Relaxed structures from a DFT study of gaseous ReO(OMe); name: methoxooxorhenium

They can include metastable forms and fragments. An ion may have rearranged or come apart. Learned potentials proposed many of the starting structures.

The neutral form of ReO(OMe) (1 C, 3 H, 2 O and 1 Re atoms, triplet), relaxed in ωB97X-D3(BJ):
7
pbc="F F F"
Re 0.861 1.495 1.071
O 1.653 1.425 2.55
C -0.525 -0.643 -0.745
O -0.023 0.575 -0.237
H 0.286 -1.369 -0.832
H -1.296 -1.029 -0.076
H -0.955 -0.455 -1.73

The cation of ReO(OMe) (1 C, 3 H, 2 O and 1 Re atoms, charge +1, quartet), relaxed in ωB97X-D3(BJ):
7
pbc="F F F"
Re -0.037 -0.092 2.037
O -1.433 -0.174 2.927
C 0.272 0.056 -1.081
O 0.533 0.002 0.341
H -0.805 0.056 -1.246
H 0.741 -0.821 -1.524
H 0.73 0.972 -1.453

The anion of ReO(OMe) (1 C, 3 H, 2 O and 1 Re atoms, charge -1, doublet), relaxed in ωB97X-D3(BJ):
7
pbc="F F F"
Re 1.222 1.086 1.254
O 2.346 1.862 2.278
C -0.736 -0.612 -0.731
O 0.04 0.158 0.11
H -1.663 -0.927 -0.23
H -1.012 -0.05 -1.634
H -0.196 -1.517 -1.046
